Relaxed structures from a DFT study of an adlayer of (CH3)3CN on W(110)

They can include metastable forms and reference structures, such as a clean host or a free molecule. Learned potentials proposed many of the starting structures, and made any amorphous part.

A slab (C12H27N3W100), relaxed in rev-vdW-DF2 with the first 50 atoms held:
142
Lattice="13.7347 0 0 -4.5782 12.9492 0 0 0 25" pbc="T T F"
W 0 0 6
W 2.747 0 6
W 5.494 0 6
W 8.241 0 6
W 10.988 0 6
W -0.916 2.59 6
W 1.831 2.59 6
W 4.578 2.59 6
W 7.325 2.59 6
W 10.072 2.59 6
W -1.831 5.18 6
W 0.916 5.18 6
W 3.663 5.18 6
W 6.41 5.18 6
W 9.156 5.18 6
W -2.747 7.769 6
W 0 7.769 6
W 2.747 7.769 6
W 5.494 7.769 6
W 8.241 7.769 6
W -3.663 10.359 6
W -0.916 10.359 6
W 1.831 10.359 6
W 4.578 10.359 6
W 7.325 10.359 6
W 0.916 1.295 8.243
W 3.663 1.295 8.243
W 6.41 1.295 8.243
W 9.157 1.295 8.243
W 11.903 1.295 8.243
W 0 3.885 8.243
W 2.747 3.885 8.243
W 5.494 3.885 8.243
W 8.241 3.885 8.243
W 10.988 3.885 8.243
W -0.916 6.475 8.243
W 1.831 6.475 8.243
W 4.578 6.475 8.243
W 7.325 6.475 8.243
W 10.072 6.475 8.243
W -1.831 9.064 8.243
W 0.916 9.064 8.243
W 3.663 9.064 8.243
W 6.409 9.064 8.243
W 9.157 9.064 8.243
W -2.747 11.654 8.243
W 0 11.654 8.243
W 2.747 11.654 8.243
W 5.494 11.654 8.243
W 8.241 11.654 8.243
W 2.742 0 10.508
W 10.984 0.004 10.491
W -0.916 2.59 10.483
W 1.836 2.587 10.493
W 4.588 2.583 10.458
W 7.327 2.588 10.508
W 10.073 2.603 10.467
W -1.828 5.182 10.488
W 0.913 5.182 10.486
W 3.667 5.176 10.494
W 6.408 5.184 10.508
W 9.152 5.186 10.495
W -2.741 7.765 10.488
W -0.001 7.765 10.488
W 2.747 7.77 10.484
W 5.502 7.766 10.493
W 8.253 7.773 10.465
W 10.074 10.347 10.465
W -0.923 10.361 10.495
W 1.819 10.354 10.466
W 4.573 10.362 10.492
W 7.326 10.359 10.486
W -4.572 12.943 10.493
W 0.918 12.947 10.507
W 3.667 12.947 10.507
W 11.919 1.283 12.636
W 2.733 3.894 12.627
W 10.984 3.869 12.644
W -1.827 9.071 12.65
W 0.93 9.074 12.646
W 3.678 9.055 12.637
W 6.411 9.072 12.636
W 9.167 9.057 12.631
W 8.234 11.65 12.638
W 0.89 1.326 12.698
W 3.674 1.31 12.71
W 6.34 1.346 12.684
W 9.157 1.291 12.705
W 8.301 3.82 12.669
W -0.007 3.881 12.652
W 5.482 3.87 12.71
W -0.911 6.471 12.658
W 1.833 6.483 12.653
W 4.542 6.489 12.698
W 7.334 6.471 12.695
W 10.066 6.468 12.65
W -2.741 11.647 12.695
W 0.082 11.62 12.666
W 5.532 11.631 12.701
W 2.755 11.654 12.706
N 2.253 0.313 13.976
N 5.951 5.538 13.977
N 4.146 12.603 13.99
H 7.194 1.326 15.447
H 7.649 4.026 15.426
H -0.389 12.079 15.422
C 2.322 0.253 15.479
C 6.033 5.49 15.479
C 4.088 12.668 15.492
H 9.751 1.613 15.621
H 3.968 1.665 15.618
H 5.155 3.507 15.616
H 8.206 5.718 15.594
H -1.843 11.056 15.601
H 1.911 12.639 15.625
H 10.794 0.167 15.7
H 0.264 0.931 15.739
H 2.353 2.425 15.699
H 3.963 4.833 15.708
H 4.785 7.262 15.741
H 6.532 7.608 15.668
H 3.393 10.607 15.691
H -4.136 12.108 15.669
H 5.165 10.787 15.757
C 7.33 0.335 15.921
C 7.425 5.004 15.897
C -1.387 12.013 15.899
C 0.905 0.087 16.041
C 9.823 0.583 16.012
C 2.943 1.548 16.009
C 4.974 4.52 16.012
C 5.78 6.894 16.041
C 4.211 11.248 16.06
H 7.298 0.474 17.013
H 7.477 4.871 16.989
H -1.238 12.007 16.99
H 0.939 0.048 17.141
H 9.796 0.629 17.112
H 2.994 1.527 17.108
H 5.015 4.474 17.111
H 5.829 6.874 17.141
H 4.168 11.276 17.16

A slab (C12H27N3W100), relaxed in rev-vdW-DF2 with the first 50 atoms held:
142
Lattice="13.7347 0 0 -4.5782 12.9492 0 0 0 25" pbc="T T F"
W 0 0 6
W 2.747 0 6
W 5.494 0 6
W 8.241 0 6
W 10.988 0 6
W -0.916 2.59 6
W 1.831 2.59 6
W 4.578 2.59 6
W 7.325 2.59 6
W 10.072 2.59 6
W -1.831 5.18 6
W 0.916 5.18 6
W 3.663 5.18 6
W 6.41 5.18 6
W 9.156 5.18 6
W -2.747 7.769 6
W 0 7.769 6
W 2.747 7.769 6
W 5.494 7.769 6
W 8.241 7.769 6
W -3.663 10.359 6
W -0.916 10.359 6
W 1.831 10.359 6
W 4.578 10.359 6
W 7.325 10.359 6
W 0.916 1.295 8.243
W 3.663 1.295 8.243
W 6.41 1.295 8.243
W 9.157 1.295 8.243
W 11.903 1.295 8.243
W 0 3.885 8.243
W 2.747 3.885 8.243
W 5.494 3.885 8.243
W 8.241 3.885 8.243
W 10.988 3.885 8.243
W -0.916 6.475 8.243
W 1.831 6.475 8.243
W 4.578 6.475 8.243
W 7.325 6.475 8.243
W 10.072 6.475 8.243
W -1.831 9.064 8.243
W 0.916 9.064 8.243
W 3.663 9.064 8.243
W 6.409 9.064 8.243
W 9.157 9.064 8.243
W -2.747 11.654 8.243
W 0 11.654 8.243
W 2.747 11.654 8.243
W 5.494 11.654 8.243
W 8.241 11.654 8.243
W 8.242 0.014 10.466
W 10.987 0 10.484
W 1.835 2.586 10.494
W 4.577 2.594 10.508
W 7.321 2.596 10.495
W 10.076 2.593 10.488
W 12.816 2.592 10.486
W 0.916 5.181 10.483
W 3.671 5.176 10.494
W 6.421 5.183 10.465
W 9.162 5.176 10.488
W 11.902 5.176 10.489
W -0.012 7.764 10.467
W 2.742 7.771 10.492
W 5.495 7.769 10.486
W 8.242 7.757 10.465
W 10.98 7.772 10.496
W -0.913 10.358 10.508
W 1.836 10.356 10.506
W 4.574 10.364 10.492
W 7.331 10.353 10.493
W 10.067 10.36 10.508
W -4.573 12.947 10.493
W -1.821 12.943 10.458
W 0.918 12.948 10.507
W 0.902 1.304 12.627
W 9.152 1.279 12.646
W 8.236 3.879 12.649
W -0.902 6.484 12.644
W 1.847 6.464 12.636
W 4.58 6.482 12.638
W 7.336 6.467 12.631
W 6.402 9.061 12.636
W 5.508 11.644 12.637
W 6.47 1.23 12.665
W 3.652 1.279 12.711
W 11.896 1.291 12.653
W 0.001 3.892 12.652
W 2.709 3.898 12.698
W 5.502 3.882 12.697
W 10.993 3.882 12.658
W 10.076 6.482 12.651
W -1.75 9.03 12.67
W 3.697 9.037 12.703
W 0.92 9.065 12.705
W 9.164 9.057 12.695
W 2.75 11.648 12.705
W -2.737 11.67 12.709
W -0.071 11.702 12.683
W 8.215 11.683 12.698
N 4.12 2.949 13.977
N 2.316 10.022 13.99
N 9.583 10.674 13.977
H 5.961 1.624 15.446
H -2.119 9.658 15.42
H 0.226 10.911 15.44
C 4.194 2.903 15.48
C 2.235 10.061 15.492
C 9.656 10.613 15.479
H 3.543 0.832 15.608
H 6.33 3.364 15.604
H 0.814 8.405 15.626
H 10.253 8.511 15.596
H 1.531 12.124 15.617
H -2.568 12.17 15.623
H 2.209 2.019 15.691
H 2.757 4.527 15.728
H 4.457 5.061 15.683
H 2.525 7.908 15.708
H 7.877 9.359 15.661
H 7.547 11.109 15.747
H 3.942 11.409 15.689
H -4.243 12.778 15.709
H 4.367 9.679 15.762
C 5.627 2.573 15.909
C -3.108 9.502 15.895
C 1.205 11.116 15.915
C 3.246 1.819 16.002
C 3.782 4.269 16.043
C 1.807 8.684 16.017
C 8.259 10.321 16.041
C -3.576 11.957 16.014
C 3.612 10.425 16.061
H 5.685 2.454 17.002
H -2.959 9.505 16.986
H 1.06 11.102 17.007
H 3.282 1.776 17.102
H 3.814 4.248 17.143
H 1.755 8.698 17.116
H 8.297 10.275 17.14
H -3.522 11.935 17.114
H 3.569 10.46 17.16

A slab (C12H27N3W100), relaxed in rev-vdW-DF2 with the first 50 atoms held:
142
Lattice="13.7347 0 0 -4.5782 12.9492 0 0 0 25" pbc="T T F"
W 0 0 6
W 2.747 0 6
W 5.494 0 6
W 8.241 0 6
W 10.988 0 6
W -0.916 2.59 6
W 1.831 2.59 6
W 4.578 2.59 6
W 7.325 2.59 6
W 10.072 2.59 6
W -1.831 5.18 6
W 0.916 5.18 6
W 3.663 5.18 6
W 6.41 5.18 6
W 9.156 5.18 6
W -2.747 7.769 6
W 0 7.769 6
W 2.747 7.769 6
W 5.494 7.769 6
W 8.241 7.769 6
W -3.663 10.359 6
W -0.916 10.359 6
W 1.831 10.359 6
W 4.578 10.359 6
W 7.325 10.359 6
W 0.916 1.295 8.243
W 3.663 1.295 8.243
W 6.41 1.295 8.243
W 9.157 1.295 8.243
W 11.903 1.295 8.243
W 0 3.885 8.243
W 2.747 3.885 8.243
W 5.494 3.885 8.243
W 8.241 3.885 8.243
W 10.988 3.885 8.243
W -0.916 6.475 8.243
W 1.831 6.475 8.243
W 4.578 6.475 8.243
W 7.325 6.475 8.243
W 10.072 6.475 8.243
W -1.831 9.064 8.243
W 0.916 9.064 8.243
W 3.663 9.064 8.243
W 6.409 9.064 8.243
W 9.157 9.064 8.243
W -2.747 11.654 8.243
W 0 11.654 8.243
W 2.747 11.654 8.243
W 5.494 11.654 8.243
W 8.241 11.654 8.243
W 8.239 0.001 10.486
W 10.988 0.002 10.481
W -0.915 2.59 10.481
W 1.838 2.586 10.494
W 4.575 2.596 10.506
W 7.309 2.587 10.478
W 10.068 2.594 10.493
W 0.915 5.178 10.482
W 3.667 5.176 10.496
W 6.425 5.176 10.476
W 9.165 5.174 10.502
W 11.899 5.182 10.494
W -2.75 7.785 10.48
W -0.002 7.77 10.486
W 2.745 7.767 10.483
W 5.497 7.767 10.488
W 8.249 7.758 10.478
W -0.915 10.368 10.497
W 1.833 10.358 10.489
W 4.579 10.362 10.483
W 7.329 10.356 10.497
W 10.065 10.359 10.507
W -4.572 12.944 10.493
W -1.822 12.943 10.452
W 0.908 12.946 10.499
W 0.909 1.301 12.624
W 9.171 1.287 12.641
W 11.901 1.296 12.648
W -0.901 6.462 12.642
W 4.569 6.478 12.643
W 7.269 6.516 12.633
W -1.774 9.006 12.649
W 6.401 9.074 12.644
W 3.654 1.268 12.7
W 6.483 1.258 12.652
W 0 3.886 12.653
W 2.716 3.9 12.698
W 5.505 3.88 12.701
W 8.238 3.884 12.704
W 11.025 3.863 12.694
W 1.843 6.467 12.653
W 10.07 6.48 12.708
W 0.926 9.067 12.656
W 3.657 9.067 12.653
W 9.167 9.054 12.708
W 2.749 11.642 12.657
W 5.503 11.646 12.654
W -2.729 11.673 12.699
W -0.008 11.659 12.665
W 8.21 11.676 12.695
N 4.105 2.918 13.98
N 9.64 4.83 13.989
N 9.607 10.71 13.977
H 5.49 1.128 15.491
C 4.164 2.86 15.483
C 9.591 4.882 15.491
H 8.057 6.434 15.468
H -2.399 9.259 15.462
C 9.663 10.66 15.48
H 2.964 1.047 15.632
H 6.34 2.699 15.569
H 7.416 4.777 15.631
H 10.613 6.807 15.616
H 8.842 8.643 15.601
H -1.912 10.97 15.619
H 2.011 2.555 15.695
H 8.978 2.793 15.678
H 10.739 3.042 15.745
H 4.989 4.877 15.652
H 11.703 5.399 15.698
H 7.612 9.933 15.685
H 8.333 12.372 15.734
H -3.674 12.797 15.672
H 3.214 4.808 15.753
C 5.451 2.148 15.914
C 8.236 5.447 15.932
C -2.669 10.229 15.921
C 2.953 2.083 16.013
C 4.141 4.289 16.042
C 10.719 5.783 16.01
C 8.63 9.65 15.996
C 9.341 12.05 16.041
C 9.769 3.465 16.05
H 5.499 2.063 17.011
H 8.203 5.572 17.025
H -2.627 10.108 17.014
H 2.978 2.047 17.113
H 4.205 4.267 17.14
H 10.691 5.831 17.11
H 8.662 9.602 17.096
H 9.383 12.033 17.142
H 9.725 3.484 17.151

A slab (C16H36N4W100), relaxed in rev-vdW-DF2 with the first 50 atoms held:
156
Lattice="13.7347 0 0 -4.5782 12.9492 0 0 0 25" pbc="T T F"
W 0 0 6
W 2.747 0 6
W 5.494 0 6
W 8.241 0 6
W 10.988 0 6
W -0.916 2.59 6
W 1.831 2.59 6
W 4.578 2.59 6
W 7.325 2.59 6
W 10.072 2.59 6
W -1.831 5.18 6
W 0.916 5.18 6
W 3.663 5.18 6
W 6.41 5.18 6
W 9.156 5.18 6
W -2.747 7.769 6
W 0 7.769 6
W 2.747 7.769 6
W 5.494 7.769 6
W 8.241 7.769 6
W -3.663 10.359 6
W -0.916 10.359 6
W 1.831 10.359 6
W 4.578 10.359 6
W 7.325 10.359 6
W 0.916 1.295 8.243
W 3.663 1.295 8.243
W 6.41 1.295 8.243
W 9.157 1.295 8.243
W 11.903 1.295 8.243
W 0 3.885 8.243
W 2.747 3.885 8.243
W 5.494 3.885 8.243
W 8.241 3.885 8.243
W 10.988 3.885 8.243
W -0.916 6.475 8.243
W 1.831 6.475 8.243
W 4.578 6.475 8.243
W 7.325 6.475 8.243
W 10.072 6.475 8.243
W -1.831 9.064 8.243
W 0.916 9.064 8.243
W 3.663 9.064 8.243
W 6.409 9.064 8.243
W 9.157 9.064 8.243
W -2.747 11.654 8.243
W 0 11.654 8.243
W 2.747 11.654 8.243
W 5.494 11.654 8.243
W 8.241 11.654 8.243
W 8.238 0.013 10.467
W 10.985 0 10.481
W 1.837 2.586 10.49
W 4.577 2.594 10.504
W 7.317 2.6 10.494
W 10.063 2.587 10.466
W 12.812 2.594 10.491
W 0.912 5.182 10.49
W 3.671 5.175 10.489
W 6.421 5.185 10.463
W 9.165 5.17 10.496
W 11.904 5.173 10.507
W -2.748 7.77 10.505
W -0.01 7.775 10.452
W 2.742 7.773 10.491
W 5.495 7.77 10.484
W 8.244 7.758 10.467
W -0.916 10.359 10.509
W 1.836 10.359 10.508
W 4.572 10.365 10.492
W 7.329 10.353 10.491
W 10.067 10.36 10.508
W -4.574 12.946 10.49
W -1.823 12.941 10.457
W 0.917 12.948 10.509
W 0.898 1.304 12.625
W 9.156 1.3 12.63
W 11.905 1.287 12.636
W 1.851 6.463 12.622
W 4.578 6.485 12.637
W 7.323 6.471 12.635
W 6.396 9.067 12.636
W 5.503 11.65 12.634
W 6.468 1.232 12.669
W 3.654 1.274 12.708
W 0.034 3.863 12.692
W 2.718 3.896 12.693
W 5.5 3.89 12.691
W 8.242 3.886 12.652
W 10.985 3.889 12.703
W -0.901 6.489 12.708
W 10.013 6.535 12.665
W -1.758 9.014 12.676
W 0.903 9.042 12.703
W 3.686 9.038 12.701
W 9.155 9.069 12.705
W 2.743 11.65 12.706
W -2.739 11.668 12.709
W -0.078 11.7 12.686
W 8.21 11.686 12.694
N 4.141 2.934 13.976
N -1.357 4.839 13.982
N 2.296 10.026 13.985
N 9.576 10.696 13.982
H 5.87 1.449 15.391
H 0.178 10.841 15.445
C 4.237 2.889 15.477
C -1.429 4.85 15.484
H 10.443 5.979 15.48
H -2.282 9.483 15.488
C 2.214 10.06 15.487
C 9.624 10.667 15.486
H 3.391 0.894 15.638
H 6.407 3.143 15.588
H 10.655 3.42 15.6
H -1.821 6.986 15.64
H 0.839 8.372 15.623
H 9.953 8.518 15.634
H -2.419 12.025 15.62
H 1.444 12.098 15.61
H 2.177 2.199 15.706
H 12.274 2.672 15.651
H 0.614 4.138 15.729
H 2.993 4.665 15.737
H 4.739 5.004 15.672
H 0.467 5.912 15.697
H 2.562 7.914 15.698
H 7.704 9.644 15.679
H 7.586 11.422 15.701
H 3.879 11.459 15.684
H -4.006 12.84 15.669
H 4.358 9.744 15.754
C 5.636 2.414 15.882
C 11.45 6.033 15.938
C -3.294 9.456 15.94
C 1.152 11.081 15.914
C 3.192 1.909 16.02
C 11.682 3.54 15.984
C 3.984 4.292 16.042
C 1.827 8.672 16.013
C 8.195 10.565 16.033
C -3.451 11.949 16.001
C -0.012 4.986 16.052
C 3.58 10.465 16.056
H 5.694 2.258 16.971
H 11.324 6.027 17.033
H -3.178 9.454 17.036
H 1.016 11.067 17.007
H 3.229 1.878 17.12
H 11.641 3.537 17.084
H 4.028 4.27 17.142
H 1.778 8.684 17.113
H 8.214 10.555 17.134
H -3.414 11.944 17.102
H -0.042 5 17.153
H 3.537 10.497 17.155

A slab (C16H36N4W100), relaxed in rev-vdW-DF2 with the first 50 atoms held:
156
Lattice="13.7347 0 0 -4.5782 12.9492 0 0 0 25" pbc="T T F"
W 0 0 6
W 2.747 0 6
W 5.494 0 6
W 8.241 0 6
W 10.988 0 6
W -0.916 2.59 6
W 1.831 2.59 6
W 4.578 2.59 6
W 7.325 2.59 6
W 10.072 2.59 6
W -1.831 5.18 6
W 0.916 5.18 6
W 3.663 5.18 6
W 6.41 5.18 6
W 9.156 5.18 6
W -2.747 7.769 6
W 0 7.769 6
W 2.747 7.769 6
W 5.494 7.769 6
W 8.241 7.769 6
W -3.663 10.359 6
W -0.916 10.359 6
W 1.831 10.359 6
W 4.578 10.359 6
W 7.325 10.359 6
W 0.916 1.295 8.243
W 3.663 1.295 8.243
W 6.41 1.295 8.243
W 9.157 1.295 8.243
W 11.903 1.295 8.243
W 0 3.885 8.243
W 2.747 3.885 8.243
W 5.494 3.885 8.243
W 8.241 3.885 8.243
W 10.988 3.885 8.243
W -0.916 6.475 8.243
W 1.831 6.475 8.243
W 4.578 6.475 8.243
W 7.325 6.475 8.243
W 10.072 6.475 8.243
W -1.831 9.064 8.243
W 0.916 9.064 8.243
W 3.663 9.064 8.243
W 6.409 9.064 8.243
W 9.157 9.064 8.243
W -2.747 11.654 8.243
W 0 11.654 8.243
W 2.747 11.654 8.243
W 5.494 11.654 8.243
W 8.241 11.654 8.243
W 2.743 0.004 10.489
W 8.235 0 10.505
W 10.989 0 10.509
W -0.916 2.59 10.505
W 1.822 2.595 10.452
W 4.575 2.593 10.492
W 7.328 2.587 10.492
W 10.081 2.584 10.452
W -1.833 5.185 10.508
W 0.915 5.18 10.509
W 3.668 5.18 10.505
W 6.402 5.185 10.491
W 9.16 5.176 10.489
W -2.741 7.767 10.492
W 0.012 7.769 10.469
W 2.76 7.764 10.496
W 5.495 7.782 10.464
W 8.239 7.772 10.482
W 1.831 10.347 10.464
W -0.914 10.357 10.482
W 4.565 10.365 10.496
W 7.314 10.36 10.469
W 10.066 10.362 10.492
W -4.576 12.943 10.508
W 0.923 12.943 10.491
W 3.68 1.281 12.623
W 8.224 3.899 12.623
W 7.33 6.478 12.634
W -1.839 9.074 12.636
W 0.922 9.067 12.631
W 6.404 9.062 12.631
W 9.165 9.055 12.636
W -0.005 11.651 12.634
W 0.932 1.305 12.704
W 6.387 1.321 12.7
W 9.173 1.317 12.705
W 11.833 1.351 12.676
W 0.07 3.829 12.677
W 2.73 3.863 12.705
W 5.516 3.859 12.7
W 10.971 3.874 12.704
W -0.916 6.469 12.708
W 1.752 6.506 12.673
W 4.577 6.475 12.699
W 10.037 6.498 12.694
W 3.663 9.064 12.651
W -2.711 11.631 12.694
W 5.573 11.622 12.673
W 2.749 11.653 12.699
W 8.241 11.66 12.708
N 7.782 0.314 13.982
N 4.122 4.865 13.982
N 11.413 5.517 13.981
N -4.088 12.611 13.981
H 2.025 5.766 15.412
H 5.296 12.353 15.411
C 7.874 0.266 15.483
H 12.308 0.816 15.484
H -0.41 4.355 15.485
C 4.03 4.915 15.483
C 11.475 5.506 15.484
C -4.15 12.623 15.484
H 0.048 1.813 15.642
H 9.316 1.898 15.624
H 2.597 3.275 15.626
H 11.845 3.364 15.642
H -0.595 6.92 15.599
H 3.327 6.982 15.595
H 3.988 11.144 15.596
H 7.928 11.201 15.6
H 2.327 0.732 15.69
H 7.612 2.421 15.705
H 4.303 2.761 15.705
H 9.572 4.457 15.691
H 9.429 6.232 15.716
H 5.739 6.259 15.686
H -2.207 7.682 15.661
H 9.543 10.446 15.662
H -2.1 11.907 15.717
H 1.58 11.88 15.688
H 5.746 0.661 15.761
H 6.16 4.53 15.762
C 13.315 0.863 15.942
C -1.418 4.312 15.942
C 3 5.974 15.894
C 4.32 12.15 15.894
C 8.318 1.634 16.015
C 3.594 3.544 16.016
C 10.052 5.383 16.044
C -1.622 6.808 15.987
C 8.954 11.318 15.988
C -2.727 12.753 16.044
C 5.405 5.276 16.059
C 1.919 12.86 16.059
H 13.193 0.857 17.037
H -1.296 4.318 17.037
H 2.844 5.964 16.984
H 4.476 12.16 16.984
H 8.368 1.617 17.115
H 3.543 3.561 17.116
H 10.078 5.373 17.145
H -1.576 6.805 17.087
H 8.909 11.32 17.088
H -2.753 12.764 17.145
H 5.358 5.313 17.159
H 1.966 12.825 17.159

A slab (C16H36N4W100), relaxed in rev-vdW-DF2 with the first 50 atoms held:
156
Lattice="13.7347 0 0 -4.5782 12.9492 0 0 0 25" pbc="T T F"
W 0 0 6
W 2.747 0 6
W 5.494 0 6
W 8.241 0 6
W 10.988 0 6
W -0.916 2.59 6
W 1.831 2.59 6
W 4.578 2.59 6
W 7.325 2.59 6
W 10.072 2.59 6
W -1.831 5.18 6
W 0.916 5.18 6
W 3.663 5.18 6
W 6.41 5.18 6
W 9.156 5.18 6
W -2.747 7.769 6
W 0 7.769 6
W 2.747 7.769 6
W 5.494 7.769 6
W 8.241 7.769 6
W -3.663 10.359 6
W -0.916 10.359 6
W 1.831 10.359 6
W 4.578 10.359 6
W 7.325 10.359 6
W 0.916 1.295 8.243
W 3.663 1.295 8.243
W 6.41 1.295 8.243
W 9.157 1.295 8.243
W 11.903 1.295 8.243
W 0 3.885 8.243
W 2.747 3.885 8.243
W 5.494 3.885 8.243
W 8.241 3.885 8.243
W 10.988 3.885 8.243
W -0.916 6.475 8.243
W 1.831 6.475 8.243
W 4.578 6.475 8.243
W 7.325 6.475 8.243
W 10.072 6.475 8.243
W -1.831 9.064 8.243
W 0.916 9.064 8.243
W 3.663 9.064 8.243
W 6.409 9.064 8.243
W 9.157 9.064 8.243
W -2.747 11.654 8.243
W 0 11.654 8.243
W 2.747 11.654 8.243
W 5.494 11.654 8.243
W 8.241 11.654 8.243
W 2.741 0 10.508
W 5.494 0 10.506
W 8.247 0 10.508
W 10.984 0.005 10.492
W 1.836 2.588 10.489
W 4.587 2.583 10.452
W 7.326 2.589 10.509
W 10.068 2.601 10.469
W 12.816 2.59 10.482
W 0.908 5.185 10.491
W 3.667 5.178 10.492
W 6.408 5.185 10.506
W 9.147 5.19 10.495
W 11.892 5.175 10.464
W -2.738 7.759 10.495
W 0.002 7.764 10.506
W 2.743 7.771 10.492
W 5.502 7.764 10.491
W 8.252 7.774 10.464
W -3.658 10.349 10.469
W -0.916 10.36 10.509
W 1.823 10.366 10.452
W 4.574 10.361 10.489
W 7.328 10.359 10.482
W -4.574 12.944 10.492
W 11.915 1.291 12.636
W -0.001 3.879 12.634
W 2.728 3.896 12.623
W 10.988 3.891 12.631
W 3.682 9.053 12.623
W 6.411 9.07 12.634
W 9.156 9.058 12.631
W 8.229 11.658 12.636
W 0.882 1.321 12.694
W 3.667 1.314 12.704
W 6.333 1.342 12.677
W 9.151 1.292 12.708
W 8.297 3.821 12.673
W 5.479 3.862 12.705
W -0.917 6.475 12.699
W 1.863 6.463 12.7
W 4.546 6.487 12.7
W 7.326 6.474 12.699
W 10.072 6.474 12.651
W -1.888 9.129 12.673
W 0.931 9.088 12.705
W 0.076 11.607 12.677
W 2.743 11.636 12.704
W 5.528 11.628 12.694
W -2.741 11.657 12.708
N 2.264 0.35 13.981
N 5.961 5.508 13.982
N 0.448 7.442 13.982
N 4.146 12.599 13.982
H 7.56 3.879 15.41
H -1.152 9.07 15.409
C 2.297 0.297 15.485
H 7.017 1.097 15.482
C 6.036 5.436 15.483
C 0.371 7.513 15.483
H -0.598 11.863 15.483
C 4.113 12.652 15.485
H 4.444 0.633 15.641
H 9.513 1.726 15.604
H 5.031 3.504 15.618
H 8.217 5.533 15.601
H -1.81 7.415 15.6
H 1.376 9.446 15.619
H -3.089 11.218 15.604
H 1.965 12.329 15.642
H 10.742 0.435 15.664
H 0.956 2.005 15.717
H 2.684 2.436 15.686
H 3.931 4.906 15.7
H -0.257 5.432 15.692
H 6.665 7.517 15.693
H 2.477 8.044 15.701
H 3.713 10.516 15.687
H 5.443 10.936 15.718
H -4.327 12.502 15.664
H 1.506 5.671 15.762
H 4.902 7.279 15.761
C 7.294 0.128 15.941
C 7.396 4.862 15.895
C -0.989 8.087 15.894
C -0.881 12.831 15.941
C 9.728 0.715 15.99
C 1.961 1.686 16.042
C 4.918 4.529 16.011
C 1.489 8.42 16.012
C 4.441 11.262 16.043
C -3.311 12.228 15.99
C 0.537 6.102 16.061
C 5.871 6.847 16.061
H 7.26 0.247 17.036
H 7.44 4.708 16.985
H -1.034 8.241 16.984
H -0.846 12.713 17.036
H 9.711 0.755 17.09
H 1.983 1.667 17.143
H 4.95 4.486 17.111
H 1.456 8.464 17.112
H 4.419 11.282 17.144
H -3.294 12.188 17.091
H 0.49 6.135 17.161
H 5.917 6.814 17.161

A slab (C16H36N4W100), relaxed in rev-vdW-DF2 with the first 50 atoms held:
156
Lattice="13.7347 0 0 -4.5782 12.9492 0 0 0 25" pbc="T T F"
W 0 0 6
W 2.747 0 6
W 5.494 0 6
W 8.241 0 6
W 10.988 0 6
W -0.916 2.59 6
W 1.831 2.59 6
W 4.578 2.59 6
W 7.325 2.59 6
W 10.072 2.59 6
W -1.831 5.18 6
W 0.916 5.18 6
W 3.663 5.18 6
W 6.41 5.18 6
W 9.156 5.18 6
W -2.747 7.769 6
W 0 7.769 6
W 2.747 7.769 6
W 5.494 7.769 6
W 8.241 7.769 6
W -3.663 10.359 6
W -0.916 10.359 6
W 1.831 10.359 6
W 4.578 10.359 6
W 7.325 10.359 6
W 0.916 1.295 8.243
W 3.663 1.295 8.243
W 6.41 1.295 8.243
W 9.157 1.295 8.243
W 11.903 1.295 8.243
W 0 3.885 8.243
W 2.747 3.885 8.243
W 5.494 3.885 8.243
W 8.241 3.885 8.243
W 10.988 3.885 8.243
W -0.916 6.475 8.243
W 1.831 6.475 8.243
W 4.578 6.475 8.243
W 7.325 6.475 8.243
W 10.072 6.475 8.243
W -1.831 9.064 8.243
W 0.916 9.064 8.243
W 3.663 9.064 8.243
W 6.409 9.064 8.243
W 9.157 9.064 8.243
W -2.747 11.654 8.243
W 0 11.654 8.243
W 2.747 11.654 8.243
W 5.494 11.654 8.243
W 8.241 11.654 8.243
W 2.742 0.004 10.49
W 8.236 0 10.505
W 10.989 0 10.51
W -0.915 2.59 10.508
W 1.823 2.597 10.452
W 4.576 2.592 10.492
W 7.329 2.586 10.492
W 10.082 2.584 10.456
W -1.834 5.184 10.508
W 0.915 5.181 10.507
W 3.669 5.18 10.505
W 6.402 5.185 10.492
W 9.161 5.176 10.49
W -2.739 7.767 10.492
W 0.012 7.771 10.466
W 2.76 7.765 10.495
W 5.495 7.781 10.464
W 8.241 7.771 10.482
W 1.83 10.348 10.462
W -0.916 10.358 10.483
W 4.565 10.364 10.494
W 7.313 10.358 10.468
W 10.066 10.362 10.492
W -4.577 12.944 10.508
W 0.922 12.943 10.491
W 3.679 1.28 12.623
W 8.225 3.899 12.623
W 7.332 6.477 12.638
W -1.838 9.076 12.637
W 0.92 9.067 12.632
W 3.663 9.064 12.648
W 6.404 9.061 12.631
W 9.165 9.054 12.633
W -0.009 11.65 12.636
W 0.932 1.309 12.703
W 6.387 1.32 12.698
W 9.171 1.311 12.709
W 11.831 1.35 12.685
W 0.07 3.829 12.678
W 2.73 3.867 12.706
W 5.517 3.856 12.698
W 10.978 3.87 12.707
W -0.919 6.477 12.703
W 1.754 6.509 12.665
W 4.581 6.475 12.698
W 10.035 6.489 12.697
W -2.717 11.635 12.699
W 2.744 11.65 12.694
W 5.572 11.62 12.671
W 8.239 11.657 12.705
N 7.772 0.301 13.98
N 4.133 4.866 13.981
N 11.436 5.529 13.982
N -4.106 12.623 13.982
H 12.149 0.626 15.439
H 2.179 6.029 15.406
H 5.181 12.136 15.416
C 7.849 0.236 15.481
H -0.51 4.162 15.456
C 4.048 4.915 15.482
C 11.493 5.487 15.485
C -4.188 12.652 15.484
H 9.444 1.706 15.628
H -0.236 1.788 15.623
H 10.773 3.441 15.618
H 2.411 3.478 15.615
H -0.104 5.893 15.642
H 3.626 7.057 15.615
H 8.064 11.048 15.606
H 3.764 11.057 15.593
H 5.769 0.836 15.745
H 2.148 0.976 15.685
H 7.805 2.407 15.703
H 4.037 2.744 15.692
H 9.478 4.67 15.677
H 5.919 6.02 15.694
H 10.109 7.159 15.719
H -1.909 7.637 15.681
H 9.755 10.487 15.687
H 1.432 12.022 15.677
H 6.107 4.25 15.753
H -2.074 12.182 15.753
C 13.136 0.791 15.916
C -0.825 5.113 15.93
C 3.168 6.097 15.899
C 4.186 12.028 15.894
C 6.441 0.016 16.049
C 8.424 1.551 16.016
C 3.435 3.611 16.006
C 10.505 4.439 16.003
C 11.123 6.868 16.041
C 9.067 11.288 15.999
C 1.78 0.006 16.056
C 5.458 5.088 16.058
H 12.99 0.774 17.008
H -0.784 4.978 17.023
H 3 6.095 16.988
H 4.338 12.023 16.985
H 8.471 1.53 17.116
H 3.385 3.628 17.106
H 10.527 4.403 17.104
H 11.149 6.85 17.141
H 9.013 11.298 17.099
H 1.901 12.929 17.148
H 1.739 0.04 17.156
H 5.417 5.118 17.159
